Relaxed surfaces of Ca6Si2N (Fm-3m)

Miller indices refer to the conventional cell with roughly a = 9.6 Å. A slab's termination, or an adsorbate's site, needn't be the most stable one. Unless it was free, the lattice is the bulk crystal's, which may come from another functional.

A (111) slab (12 Ca, 2 N and 4 Si atoms, net moment 2 μB), relaxed in r2SCAN+rVV10 with the first 8 atoms held:
18
Lattice="6.7595 0 0 -3.3798 5.8539 0 0 0 23.2987" pbc="T T F"
Ca 1.633 0.943 10.223
Ca 5.126 0.943 10.223
Ca 3.38 3.968 10.223
Si 0 3.903 10.27
Si 0 0 13.029
Ca -1.633 2.96 13.075
Ca 1.633 2.96 13.075
Ca 0 5.789 13.075
Ca 0 1.971 7.607
Ca -1.673 4.869 7.607
Ca 1.673 4.869 7.607
Si 3.38 1.951 7.797
N 0 0 8.795
N 0 3.903 14.504
Si 3.38 1.951 15.502
Ca 0 1.932 15.692
Ca -1.707 4.888 15.692
Ca 1.707 4.888 15.692

A (210) slab (30 Ca, 5 N and 10 Si atoms, net moment 4.7 μB), relaxed in r2SCAN+rVV10 with the first 13 atoms held:
45
Lattice="9.5594 0 0 -4.7797 10.6878 0 0 0 25.7793" pbc="T T F"
Si -2.39 5.344 11.821
Si 2.39 5.344 11.821
Ca 0 10.616 11.785
Ca 0 0.072 11.857
Ca 0 7.517 12.818
N 0 2.138 12.89
Ca 2.31 2.138 12.89
Ca 7.25 2.138 12.89
Ca 4.78 7.446 12.961
Ca 0 4.204 13.923
Ca 4.78 4.347 13.994
Si -2.39 9.619 13.958
Si 2.39 9.619 13.958
Ca 5.17 5.946 6.707
Si -2.796 7.961 7.972
Ca 6.957 3.45 8.231
Ca 2.647 3.777 8.44
N 4.856 4.4 8.358
Ca -4.473 10.467 8.369
Ca -0.362 10.023 8.638
Ca -0.527 6.529 9.558
Si 7.19 0.902 9.828
Ca 5.056 6.19 9.856
Si 2.423 1.154 9.992
Ca 4.838 3.097 10.513
N -0.058 8.583 10.619
Ca 2.261 8.545 10.688
Ca 0.026 3.165 10.774
Ca -2.385 8.736 10.875
Ca -2.395 6.227 14.904
Ca -0.026 1.111 15.006
Ca 2.519 6.418 15.092
N 4.837 6.379 15.161
Ca 4.722 1.178 15.266
Si 7.137 3.121 15.787
Ca -0.276 8.773 15.923
Si 2.369 3.373 15.951
Ca 5.306 8.434 16.221
Ca 5.141 4.94 17.141
Ca 6.913 0.498 17.339
Ca -0.306 4.496 17.41
N -0.077 10.563 17.422
Ca 2.602 0.825 17.548
Si -1.984 7.002 17.807
Ca -0.391 9.017 19.072

A (210) slab (30 Ca, 5 N and 10 Si atoms, net moment 2.8 μB), relaxed in r2SCAN+rVV10 with the first 13 atoms held:
45
Lattice="9.5594 0 0 -4.7797 10.6878 0 0 0 25.7793" pbc="T T F"
Si -2.39 5.344 11.821
Si 2.39 5.344 11.821
Ca 0 10.616 11.785
Ca 0 0.072 11.857
Ca 0 7.517 12.818
N 0 2.138 12.89
Ca 2.31 2.138 12.89
Ca 7.25 2.138 12.89
Ca 4.78 7.446 12.961
Ca 0 4.204 13.923
Ca 4.78 4.347 13.994
Si -2.39 9.619 13.958
Si 2.39 9.619 13.958
Ca 4.974 5.982 6.753
Si -2.859 7.927 8.013
Ca 6.947 3.514 8.221
Ca 2.61 3.8 8.435
N 4.825 4.381 8.381
Ca -4.486 10.483 8.355
Ca -0.383 10.01 8.632
Ca -0.513 6.531 9.553
Si 7.192 0.915 9.821
Ca 5.027 6.152 9.882
Si 2.408 1.149 9.995
Ca 4.826 3.053 10.48
Ca 2.253 8.541 10.635
N -0.059 8.584 10.621
Ca 0.01 3.155 10.769
Ca -2.378 8.731 10.874
Ca -2.401 6.232 14.905
Ca -0.01 1.121 15.01
Ca 2.527 6.421 15.144
N 4.838 6.379 15.158
Ca 4.734 1.222 15.299
Si 7.151 3.126 15.784
Ca -0.248 8.811 15.897
Si 2.367 3.36 15.959
Ca 5.293 8.432 16.226
Ca 5.163 4.953 17.147
Ca 6.95 0.475 17.344
Ca -0.293 4.479 17.424
N -0.046 10.582 17.398
Ca 2.613 0.761 17.558
Si -1.921 7.036 17.766
Ca -0.194 8.981 19.026

A (211) slab (36 Ca, 6 N and 12 Si atoms, net moment 5.8 μB), relaxed in r2SCAN+rVV10 with the first 22 atoms held:
54
Lattice="6.7595 0 0 0 16.5574 0 0 0 26.6625" pbc="T T F"
Ca 1.746 12.372 11.347
Ca 5.013 12.372 11.347
Ca 1.633 4.186 11.413
Ca 5.126 4.186 11.413
Ca 3.38 9.705 12.29
Ca 3.38 1.334 12.421
Si 0 1.38 12.356
N 0 5.519 12.356
Si 0 9.658 12.356
Ca 1.633 6.853 13.299
Ca 5.126 6.853 13.299
Ca 1.746 15.224 13.364
Ca 5.013 15.224 13.364
Ca 0 4.186 14.242
N 3.38 0 14.307
Si 3.38 4.139 14.307
Si 3.38 12.418 14.307
Ca 0 12.372 14.372
Ca 1.746 1.334 15.25
Ca 5.013 1.334 15.25
Ca 1.633 9.705 15.315
Ca 5.126 9.705 15.315
Ca 1.576 14.993 7.766
Ca 5.183 14.993 7.766
Ca 3.38 5.18 8.371
Ca 3.38 12.333 8.489
N 0 16.444 8.485
Si 0 12.372 8.699
Si 0 4.152 8.763
Ca 1.528 1.532 9.102
Ca 5.232 1.532 9.102
Ca 1.674 9.635 9.606
Ca 5.085 9.635 9.606
Ca 0 6.679 10.317
N 3.38 10.975 10.325
Si 3.38 15.127 10.358
Ca 0 15.463 10.52
Si 3.38 7.07 10.605
Ca 3.38 6.614 16.143
Si 0 15.006 16.057
Si 0 6.949 16.304
N 0 11.101 16.337
Ca 3.38 15.398 16.346
Ca 1.705 12.441 17.057
Ca 5.054 12.441 17.057
Ca 1.852 3.987 17.561
Ca 4.908 3.987 17.561
Si 3.38 1.368 17.899
Si 3.38 9.705 17.963
N 3.38 5.632 18.178
Ca 0 9.744 18.173
Ca 0 0.339 18.291
Ca 1.803 7.084 18.896
Ca 4.956 7.084 18.896

A (110) slab (24 Ca, 4 N and 8 Si atoms, net moment 4.3 μB), relaxed in r2SCAN+rVV10 with the first 14 atoms held:
36
Lattice="6.7595 0 0 0 9.5594 0 0 0 28.4259" pbc="T T F"
Si 0 2.39 12.523
Ca 3.38 2.47 12.523
N 3.38 4.78 12.523
Ca 3.38 7.09 12.523
Si 0 7.17 12.523
Ca 1.746 4.78 14.156
Ca 5.013 4.78 14.156
Ca 1.633 0 14.27
Ca 5.126 0 14.27
N 0 0 15.903
Ca 0 2.31 15.903
Si 3.38 2.39 15.903
Ca 0 7.25 15.903
Si 3.38 7.17 15.903
Ca 1.82 0 7.746
Ca 4.939 0 7.746
N 0 0 9.064
Ca 0 2.379 9.272
Ca 0 7.181 9.272
Si 3.38 2.16 9.361
Si 3.38 7.4 9.361
Ca 1.808 4.78 10.79
Ca 4.952 4.78 10.79
Ca 1.61 0 10.878
Ca 5.15 0 10.878
Ca 1.77 4.78 17.548
Ca 4.989 4.78 17.548
Ca 1.572 0 17.636
Ca 5.187 0 17.636
Si 0 2.62 19.065
Si 0 6.94 19.065
Ca 3.38 2.401 19.154
Ca 3.38 7.159 19.154
N 3.38 4.78 19.362
Ca 1.559 4.78 20.68
Ca 5.2 4.78 20.68

A (111) slab (18 Ca, 3 N and 6 Si atoms, net moment 3 μB), relaxed in r2SCAN+rVV10 with the first 9 atoms held:
27
Lattice="6.7595 0 0 -3.3798 5.8539 0 0 0 28.8178" pbc="T T F"
Si 0 0 13.029
Ca -1.633 2.96 13.075
Ca 1.633 2.96 13.075
Ca 0 5.789 13.075
N 0 3.903 14.409
Ca 0 2.017 15.743
Ca -1.633 4.846 15.743
Ca 1.633 4.846 15.743
Si 3.38 1.951 15.789
Ca 0 1.971 7.607
Ca -1.673 4.869 7.607
Ca 1.673 4.869 7.607
Si 3.38 1.951 7.797
N 0 0 8.795
Ca 1.633 0.943 10.223
Ca 5.126 0.943 10.223
Ca 3.38 3.968 10.223
Si 0 3.903 10.27
Si 0 3.903 18.548
Ca 1.746 1.008 18.594
Ca 5.013 1.008 18.594
Ca 3.38 3.837 18.594
N 3.38 1.951 20.023
Si 0 0 21.021
Ca -1.673 2.937 21.211
Ca 1.673 2.937 21.211
Ca 0 5.835 21.211

A (210) slab (48 Ca, 8 N and 16 Si atoms, net moment 4 μB), relaxed in r2SCAN+rVV10 with the first 24 atoms held:
72
Lattice="9.5594 0 0 -4.7797 10.6878 0 0 0 32.192" pbc="T T F"
Ca 4.78 7.446 12.961
Ca 0 4.204 13.923
Ca 4.78 4.347 13.994
Si -2.39 9.619 13.958
Si 2.39 9.619 13.958
Ca 0 1.105 14.956
Ca -2.47 6.413 15.027
Ca 2.47 6.413 15.027
N 4.78 6.413 15.027
Ca 4.78 1.033 15.099
Si 2.39 3.206 16.096
Si 7.17 3.206 16.096
Ca 4.78 8.479 16.06
Ca 0 8.622 16.132
Ca 4.78 5.38 17.093
Ca 2.47 0 17.165
N 4.78 0 17.165
Ca 7.09 0 17.165
Ca 0 5.308 17.236
Ca 4.78 2.066 18.198
Si -2.39 7.481 18.234
Si 2.39 7.481 18.234
Ca 0 2.209 18.269
Ca 0 9.655 19.231
Ca 4.774 6.006 6.94
Ca 6.777 3.233 7.976
Ca 0.199 0.106 8.318
N 4.808 4.276 8.419
Si -3.468 8.111 8.415
Ca 2.534 3.926 8.628
Ca -0.471 10.12 8.661
Ca -0.902 6.595 9.314
Si 7.124 0.851 9.752
Si 2.326 1.198 9.997
Ca 2.28 8.298 10.002
Ca 5.146 5.879 10.08
Ca 4.802 2.832 10.442
N -0.037 8.522 10.424
Ca -0.102 3.216 10.773
Ca -2.325 8.921 11.014
Si 2.533 5.297 11.726
Ca 9.302 0.081 11.854
Ca 0.355 10.401 11.868
Si -2.255 5.325 12.005
Ca 0.205 7.258 12.45
Ca 2.29 2.072 12.841
N -0.061 2.152 12.884
Ca 7.218 2.276 13
Ca 2.341 4.137 19.192
N 0.061 4.261 19.308
Ca 7.27 4.34 19.351
Ca 4.574 9.843 19.742
Si 2.255 1.087 20.187
Ca 0.258 6.332 20.338
Ca 4.424 6.7 20.324
Si 7.027 1.115 20.466
Ca -2.455 8.18 21.178
Ca 0.102 3.197 21.419
Ca 4.757 3.58 21.75
N 4.817 8.578 21.768
Ca 4.413 0.533 22.112
Si -2.326 5.214 22.195
Ca 2.5 8.802 22.19
Si 2.436 5.562 22.44
Ca -3.878 10.505 22.878
Ca 5.251 6.98 23.531
Ca 7.025 2.487 23.564
N 4.752 2.137 23.773
Si -1.311 8.989 23.777
Ca -0.199 6.307 23.874
Ca 2.782 3.18 24.216
Ca 4.786 0.407 25.252
